Relaxed crystal structures

KCr(CO3)2 (R-3), relaxed in r2SCAN+U:
{"group": "R-3", "cell": {"a": 4.78, "c": 18.151}, "sites": [["K", "3a", 0, 0, 0], ["Cr", "3b", 0, 0, 0.5], ["C", "6c", 0, 0, 0.2272], ["O", "18f", 0.0442, 0.4252, 0.8961]]}

Pb2CrVO6 (P21/m), relaxed in r2SCAN+U:
{"group": "P2_1/m", "cell": {"a": 6.873, "b": 5.7, "c": 7.131, "beta": 93.71}, "sites": [["Pb", "2e", 0.053, 0.25, 0.3337], ["Pb", "2e", 0.5558, 0.25, 0.3704], ["Cr", "2e", 0.239, 0.25, 0.7762], ["V", "2e", 0.7314, 0.25, 0.8995], ["O", "2e", 0.5318, 0.25, 0.727], ["O", "2e", 0.9491, 0.25, 0.798], ["O", "4f", 0.201, 0.0095, 0.5834], ["O", "4f", 0.2818, 0.5078, 0.9642]]}

CrVO5 (P4/n), relaxed in r2SCAN+U:
{"group": "P4/n", "origin": 2, "cell": {"a": 6.386, "c": 4.182}, "sites": [["V", "2c", 0.25, 0.25, 0.8201], ["Cr", "2b", 0.25, 0.75, 0.5], ["O", "2c", 0.25, 0.25, 0.2013], ["O", "8g", 0.706, 0.456, 0.2738]]}

LaCrMoO6 (C2/m), relaxed in r2SCAN+U:
{"group": "C2/m", "cell": {"a": 7.589, "b": 7.639, "c": 7.925, "beta": 90.34}, "sites": [["La", "4g", 0, 0.2489, 0], ["Cr", "4i", 0.2508, 0, 0.2513], ["Mo", "4i", 0.2483, 0, 0.7153], ["O", "4i", 0.0069, 0, 0.7316], ["O", "4i", 0.2158, 0, 0.008], ["O", "4i", 0.2811, 0, 0.4991], ["O", "4i", 0.4949, 0, 0.795], ["O", "8j", 0.2481, 0.2572, 0.2302]]}

LaCrMoO6 (C2/c), relaxed in r2SCAN+U:
{"group": "C2/c", "cell": {"a": 7.654, "b": 7.724, "c": 7.725, "beta": 90.02}, "sites": [["La", "4e", 0, 0.5004, 0.25], ["Cr", "4c", 0.25, 0.25, 0], ["Mo", "4d", 0.25, 0.25, 0.5], ["O", "8f", 0.004, 0.2491, 0.4811], ["O", "8f", 0.2202, 0.4989, 0.4996], ["O", "8f", 0.2314, 0.2501, 0.7458]]}

K2CrReO6 (Fm-3m), relaxed in r2SCAN+U:
{"group": "Fm-3m", "cell": {"a": 7.744}, "sites": [["K", "8c", 0.25, 0.25, 0.25], ["Cr", "4a", 0, 0, 0], ["Re", "4b", 0.5, 0.5, 0.5], ["O", "24e", 0.2573, 0, 0]]}

K2CrReO6 (P63mc), relaxed in r2SCAN+U:
{"group": "P6_3mc", "cell": {"a": 5.691, "c": 9.305}, "sites": [["K", "2a", 0, 0, 0], ["K", "2b", "1/3", "2/3", 0.2242], ["Cr", "2b", "1/3", "2/3", 0.5792], ["Re", "2b", "1/3", "2/3", 0.8615], ["O", "6c", 0.4933, 0.5067, 0.9642], ["O", "6c", 0.1895, 0.8105, 0.7223]]}

Cd2CrVO6 (P21/c), relaxed in r2SCAN+U:
{"group": "P2_1/n", "cell": {"a": 5.253, "b": 5.335, "c": 7.516, "beta": 90.14}, "sites": [["Cd", "4e", 0.9917, 0.0393, 0.2506], ["Cr", "2c", 0.5, 0, 0.5], ["V", "2b", 0.5, 0, 0], ["O", "4e", 0.0877, 0.4752, 0.256], ["O", "4e", 0.6958, 0.2884, 0.0467], ["O", "4e", 0.7104, 0.3012, 0.4558]]}
